Relaxed structures from a DFT study of a Si dangling bond (backed by three C) near the interface of SiO2 on 4H-SiC(11-20)

They can include metastable forms and reference structures, such as a clean host or a free molecule. Learned potentials proposed many of the starting structures, and made any amorphous part.

A reaction's end (C80H5O57Si106, charge +1), relaxed in HSE06:
248
Lattice="10.6618 0 0 0 10.0772 0 0.455 0.5969 26.1351" pbc="T T T"
C 8.103 2.101 0.541
Si 2.796 0.159 0.621
C 2.819 2.081 0.575
Si 4.452 5.224 0.649
C 4.536 7.087 0.645
C 6.414 9.518 0.619
Si 8.123 0.195 0.727
C 10.056 7.225 0.743
Si 6.329 7.628 0.678
C 1.077 9.519 0.749
Si 1.015 2.634 0.761
Si 6.32 2.64 0.754
C 0.944 4.532 0.779
C 6.282 4.541 0.847
Si 9.948 5.364 0.8
Si 1.179 7.679 0.894
H 5.819 4.583 1.85
Si 5.445 0.14 2.171
Si 0.133 0.172 2.228
Si 3.686 2.662 2.177
Si 9.026 2.711 2.151
C 3.685 4.559 2.218
C 7.28 7.11 2.222
Si 9.068 7.782 2.239
C 3.671 9.618 2.19
C 9.02 9.659 2.237
C 5.455 2.032 2.261
C 0.123 2.055 2.259
C 9.071 4.61 2.28
Si 1.905 5.166 2.297
Si 3.711 7.72 2.253
Si 7.374 5.271 2.394
C 1.983 7.034 2.375
C 2.796 2.063 3.731
C 8.138 2.087 3.722
C 6.361 9.616 3.723
Si 2.803 0.169 3.75
Si 8.133 0.193 3.768
Si 1.015 2.677 3.797
Si 6.359 2.672 3.788
C 1.03 4.56 3.823
C 6.366 4.579 3.803
Si 4.575 5.218 3.789
Si 9.938 5.217 3.833
C 4.616 7.107 3.768
C 9.922 7.115 3.784
Si 1.042 7.724 3.831
Si 6.381 7.738 3.78
C 1.031 9.612 3.762
Si 0.138 0.17 5.312
Si 5.467 0.169 5.289
C 0.132 2.06 5.321
C 5.468 2.063 5.309
Si 3.689 2.683 5.29
Si 9.023 2.692 5.3
C 3.698 4.575 5.308
C 9.025 4.582 5.332
Si 1.923 5.207 5.346
C 1.929 7.101 5.346
C 7.26 7.106 5.308
Si 3.703 7.731 5.313
Si 9.031 7.738 5.323
C 3.693 9.618 5.286
C 9.018 9.627 5.298
Si 7.253 5.213 5.355
Si 2.802 0.171 6.837
Si 8.132 0.175 6.843
C 2.8 2.065 6.823
C 8.13 2.068 6.832
C 4.591 7.104 6.834
C 9.921 7.108 6.849
Si 6.364 7.732 6.848
C 1.026 9.618 6.844
C 6.356 9.619 6.825
Si 1.023 2.688 6.864
Si 6.354 2.687 6.857
C 1.031 4.577 6.867
C 6.358 4.577 6.862
Si 4.586 5.21 6.856
Si 9.919 5.213 6.869
Si 1.035 7.731 6.872
C 5.462 2.065 8.384
C 10.792 2.068 8.397
Si 3.685 2.688 8.372
Si 9.018 2.692 8.384
C 3.695 4.577 8.381
C 9.027 4.58 8.386
Si 1.922 5.21 8.405
Si 7.253 5.212 8.399
C 1.926 7.105 8.393
C 7.257 7.106 8.373
Si 3.7 7.728 8.375
Si 9.03 7.733 8.388
C 3.689 9.616 8.368
C 9.019 9.621 8.373
Si 5.464 10.248 8.376
Si 10.795 10.252 8.389
C 2.79 2.061 9.892
C 8.122 2.068 9.914
Si 1.017 2.692 9.947
Si 6.348 2.69 9.934
C 1.034 4.579 9.935
C 6.364 4.579 9.926
Si 4.59 5.207 9.923
Si 9.922 5.212 9.921
C 4.597 7.1 9.89
C 9.928 7.107 9.912
Si 1.037 7.733 9.929
Si 6.37 7.731 9.912
C 1.017 9.624 9.922
C 6.35 9.62 9.908
Si 2.794 10.246 9.912
Si 8.126 10.251 9.914
Si 3.671 2.683 11.427
C 9.038 4.582 11.445
C 7.285 7.108 11.432
Si 3.708 7.716 11.422
C 3.681 9.606 11.444
C 9.01 9.625 11.442
Si 5.445 10.255 11.447
C 5.447 2.069 11.469
C 10.775 2.084 11.5
Si 9.005 2.694 11.455
C 3.7 4.565 11.45
Si 1.935 5.213 11.472
Si 7.261 5.211 11.46
C 1.934 7.107 11.45
Si 9.055 7.739 11.453
Si 10.785 10.262 11.467
C 2.736 2.038 12.899
C 4.655 7.039 12.887
Si 6.387 7.744 12.944
C 8.086 2.05 12.98
Si 6.332 2.69 13.028
C 1.084 4.625 13.038
C 6.382 4.574 13.007
Si 4.601 5.162 12.997
Si 9.954 5.235 12.96
C 9.959 7.117 12.99
Si 1.077 7.748 13.003
C 1.002 9.624 12.996
C 6.307 9.634 12.975
Si 2.768 10.236 12.98
Si 8.085 10.231 12.976
Si 1.019 2.728 13.054
Si 3.571 2.599 14.423
Si 8.979 2.737 14.426
Si 3.862 7.688 14.385
C 9.039 4.616 14.463
Si 7.288 5.306 14.486
C 2.08 7.212 14.52
C 7.265 7.166 14.489
Si 9.024 7.706 14.514
C 3.716 9.529 14.474
C 8.989 9.562 14.452
Si 10.698 10.223 14.497
C 5.359 2.047 14.553
C 10.723 2.044 14.579
C 3.727 4.502 14.575
Si 1.996 5.332 14.587
Si 5.446 10.227 14.566
H 8.496 9.939 15.355
H 2.875 2.087 15.619
O 4.761 7.272 15.718
O 5.475 2.696 15.847
O 6.432 5.014 15.844
O 0.963 5.065 15.81
O 9.702 6.927 15.835
O 0.563 9.47 15.844
O 3.06 9.484 15.78
O 6.202 9.471 15.816
O 8.455 2.347 15.946
Si 10.02 5.32 15.898
Si 1.786 8.416 15.946
O 0.335 2.442 15.965
Si 4.992 4.283 15.974
Si 6.295 7.828 15.959
Si 9.686 2.816 16.92
O 9.606 4.432 17.2
O 1.659 7.628 17.338
O 4.362 4.599 17.414
O 6.931 7.5 17.419
O 9.681 2.077 18.32
Si 1.709 7.802 18.937
Si 7.15 8.127 18.907
Si 4.537 4.281 18.977
O 8.588 8.881 18.977
O 5.837 9.048 19.146
O 3.283 8.038 19.23
O 4.004 2.811 19.287
O 0.608 8.923 19.342
O 6.093 4.346 19.38
O 3.693 10.436 19.608
O 1.372 6.483 19.825
Si 4.386 9.028 19.847
Si 9.307 2.128 19.884
O 3.708 5.315 19.87
Si 9.818 9.224 19.99
O 7.76 2.477 20.125
O 7.192 7.085 20.138
Si 3.294 1.748 20.235
O 1.708 2.012 20.254
O 9.671 0.678 20.446
Si 6.868 3.705 20.644
O 10.157 3.22 20.711
Si 2.441 5.716 20.775
Si 0.974 3.001 21.293
O 7.721 4.872 21.348
O 1.724 4.422 21.407
O 9.72 8.432 21.39
O 4.576 8.666 21.411
Si 7.166 6.363 21.578
O 3.719 1.776 21.794
O 5.827 3.223 21.762
O 3.009 6.617 22.004
O 5.651 6.382 22.162
Si 4.393 7.379 22.363
Si 4.998 2.195 22.656
O 8.102 7.013 22.732
O 0.969 2.326 22.781
Si 8.987 8.359 22.811
O 5.89 0.915 23.013
O 7.996 9.581 23.16
Si 7.183 0.656 23.936
O 4.388 7.894 23.899
O 8.056 2.027 23.97
O 4.523 2.891 24.029
O 10.124 8.271 23.974
O 10.009 3.789 24.085
Si 0.827 3.139 24.159
O 2.196 4.018 24.344
O 7.548 4.547 24.549
Si 8.634 3.289 24.786
Si 3.609 3.644 25.094
Si 3.946 8.372 25.355
Si 10.309 8.977 25.402
O 6.479 10.454 25.403
O 4.284 5.092 25.48
Si 7.774 5.808 25.546
O 7.418 7.392 25.496
O 0.968 9.955 25.542
O 3.864 10.001 25.479
O 9.15 10.1 25.544
O 0.745 2.458 25.634
H 5.996 2.84 25.72
O 9.357 5.642 25.742
O 2.474 7.748 25.712
H 1.921 5.527 26.042

A reaction's end (C80H5O57Si106, charge +1), relaxed in HSE06:
248
Lattice="10.6618 0 0 0 10.0772 0 0.455 0.5969 26.1351" pbc="T T T"
C 8.091 2.079 0.507
Si 2.807 0.123 0.637
C 2.824 2.044 0.607
C 6.417 9.505 0.619
Si 8.125 0.162 0.737
Si 4.555 5.167 0.735
C 4.548 7.048 0.659
C 10.054 7.204 0.742
Si 6.333 7.603 0.658
Si 1.025 2.614 0.763
C 0.94 4.51 0.778
C 6.34 4.58 0.821
Si 9.931 5.339 0.788
C 1.084 9.493 0.755
Si 1.179 7.65 0.898
Si 6.502 2.792 0.995
Si 0.137 0.145 2.23
Si 5.458 0.101 2.167
C 5.453 2.005 2.212
Si 3.676 2.654 2.189
Si 9.053 2.721 2.185
C 7.271 7.099 2.215
Si 9.058 7.752 2.238
C 3.683 9.594 2.203
C 9.024 9.64 2.242
C 0.127 2.033 2.259
C 3.687 4.53 2.25
C 9.036 4.606 2.274
Si 1.911 5.144 2.295
Si 7.269 5.228 2.338
Si 3.722 7.689 2.256
C 1.988 7.012 2.378
C 2.8 2.039 3.739
C 8.135 2.071 3.723
C 6.362 9.601 3.728
Si 2.807 0.145 3.757
Si 8.135 0.171 3.771
Si 1.019 2.663 3.802
Si 6.365 2.675 3.809
C 1.022 4.543 3.82
C 6.354 4.558 3.813
Si 4.577 5.186 3.793
Si 9.922 5.202 3.82
C 4.618 7.081 3.775
C 9.92 7.099 3.784
Si 1.042 7.702 3.83
Si 6.381 7.715 3.773
C 1.034 9.592 3.765
Si 5.466 0.146 5.291
Si 0.14 0.152 5.313
C 0.133 2.043 5.322
C 5.461 2.041 5.303
Si 3.682 2.67 5.298
Si 9.026 2.681 5.306
C 3.692 4.558 5.318
C 9.024 4.566 5.33
Si 1.918 5.189 5.346
Si 7.25 5.197 5.348
C 1.928 7.083 5.347
C 7.26 7.09 5.306
Si 3.704 7.708 5.314
Si 9.031 7.719 5.322
C 3.693 9.597 5.292
C 9.019 9.611 5.3
Si 8.132 0.159 6.844
C 2.798 2.048 6.828
C 8.129 2.054 6.832
C 4.591 7.087 6.838
C 9.92 7.094 6.85
Si 6.364 7.715 6.847
C 1.026 9.603 6.846
C 6.356 9.604 6.826
Si 2.802 10.231 6.84
Si 1.022 2.674 6.866
Si 6.354 2.676 6.857
C 1.028 4.561 6.869
C 6.357 4.563 6.863
Si 4.583 5.194 6.86
Si 9.917 5.199 6.867
Si 1.034 7.714 6.873
C 5.461 2.052 8.382
C 10.791 2.054 8.398
Si 3.684 2.675 8.375
Si 9.017 2.68 8.386
C 3.694 4.563 8.386
C 9.025 4.568 8.387
Si 1.921 5.197 8.406
Si 7.252 5.199 8.399
C 1.925 7.092 8.395
C 7.256 7.093 8.373
Si 3.7 7.714 8.377
Si 9.03 7.719 8.388
C 3.689 9.602 8.37
C 9.018 9.608 8.374
Si 5.463 10.234 8.376
Si 10.794 10.238 8.389
C 2.79 2.049 9.894
C 8.122 2.057 9.915
Si 1.017 2.681 9.947
Si 6.347 2.679 9.933
C 1.033 4.568 9.937
C 6.364 4.567 9.928
Si 4.589 5.196 9.926
Si 9.921 5.201 9.922
C 4.597 7.088 9.893
C 9.928 7.096 9.913
Si 1.036 7.722 9.93
Si 6.37 7.719 9.912
C 1.017 9.613 9.922
C 6.35 9.609 9.907
Si 2.794 10.234 9.913
Si 8.126 10.239 9.914
Si 3.671 2.674 11.428
C 9.037 4.573 11.447
C 7.285 7.098 11.433
Si 3.708 7.707 11.424
C 3.682 9.597 11.444
C 9.01 9.616 11.442
Si 5.445 10.246 11.446
C 5.446 2.06 11.468
C 10.775 2.074 11.499
Si 9.005 2.685 11.456
C 3.7 4.556 11.454
Si 1.934 5.205 11.474
Si 7.261 5.202 11.461
C 1.934 7.098 11.452
Si 9.055 7.729 11.453
Si 10.785 10.253 11.465
C 2.736 2.032 12.901
C 4.654 7.031 12.889
Si 6.387 7.736 12.945
C 8.085 2.043 12.982
Si 6.332 2.684 13.027
C 1.085 4.619 13.041
C 6.381 4.567 13.01
Si 4.601 5.155 13.001
Si 9.954 5.228 12.962
C 9.959 7.11 12.991
Si 1.078 7.741 13.004
C 1.002 9.617 12.993
C 6.307 9.626 12.973
Si 2.768 10.23 12.978
Si 8.085 10.223 12.975
Si 1.019 2.721 13.051
Si 3.57 2.594 14.425
Si 8.98 2.731 14.428
Si 3.863 7.684 14.386
C 9.038 4.611 14.466
Si 7.287 5.301 14.489
C 2.08 7.21 14.523
C 7.264 7.161 14.491
Si 9.024 7.7 14.515
C 3.718 9.526 14.47
C 8.989 9.556 14.45
Si 10.696 10.221 14.49
C 5.358 2.043 14.552
C 10.725 2.04 14.572
C 3.727 4.497 14.583
Si 1.996 5.329 14.591
Si 5.446 10.224 14.561
H 8.498 9.935 15.354
H 2.878 2.08 15.622
O 4.762 7.272 15.721
O 5.48 2.69 15.848
O 6.433 5.01 15.849
O 0.963 5.066 15.815
O 9.701 6.924 15.837
O 0.562 9.475 15.839
O 3.061 9.488 15.775
O 6.203 9.473 15.812
Si 10.019 5.317 15.901
Si 1.786 8.424 15.942
O 8.467 2.337 15.951
O 0.346 2.441 15.954
Si 4.994 4.276 15.983
Si 6.295 7.83 15.958
Si 9.703 2.81 16.917
O 9.61 4.425 17.201
O 1.66 7.658 17.345
O 4.376 4.591 17.429
O 6.932 7.517 17.421
O 9.727 2.071 18.319
Si 1.687 7.872 18.939
Si 7.141 8.165 18.901
Si 4.521 4.324 19.003
O 8.571 8.934 18.973
O 5.818 9.077 19.13
O 4.076 2.834 19.349
O 3.259 8.104 19.252
O 0.588 9.001 19.324
O 6.055 4.447 19.466
O 3.69 10.49 19.688
O 3.613 5.34 19.838
O 1.315 6.561 19.82
Si 9.305 2.16 19.869
Si 4.383 9.076 19.864
O 7.758 2.546 20.042
Si 9.8 9.271 19.99
O 7.204 7.127 20.132
Si 3.326 1.812 20.309
O 1.749 2.12 20.272
O 9.635 0.718 20.47
O 10.145 3.251 20.707
Si 6.88 3.738 20.66
Si 2.382 5.794 20.767
Si 0.96 3.073 21.301
O 1.638 4.53 21.442
O 7.74 4.906 21.351
O 9.719 8.463 21.384
O 4.613 8.721 21.424
Si 7.173 6.395 21.564
O 5.937 3.181 21.83
O 3.741 1.863 21.875
O 2.978 6.742 21.947
O 5.649 6.424 22.131
Si 4.392 7.426 22.352
H 4.352 4.668 22.511
Si 5.058 2.192 22.728
H 3.645 4.514 22.656
O 8.113 7.023 22.725
O 0.988 2.347 22.764
Si 9.005 8.361 22.813
O 5.915 0.871 23.017
O 8.01 9.565 23.2
Si 7.209 0.657 23.948
O 8.102 2.016 23.936
O 4.389 7.878 23.905
O 10.148 8.267 23.968
O 10.058 3.784 24.086
O 4.682 2.797 24.192
Si 0.87 3.116 24.167
O 2.275 3.94 24.362
O 7.573 4.527 24.467
Si 8.655 3.297 24.732
Si 3.678 3.601 25.152
Si 3.953 8.324 25.375
Si 10.319 8.96 25.405
O 6.502 10.575 25.442
Si 7.778 5.779 25.502
O 7.433 7.383 25.472
O 0.979 9.936 25.547
O 3.886 9.959 25.505
O 9.164 10.094 25.55
O 0.757 2.433 25.638
O 4.348 5.034 25.558
O 9.375 5.627 25.699
O 2.471 7.719 25.715
H 1.922 5.503 26.042
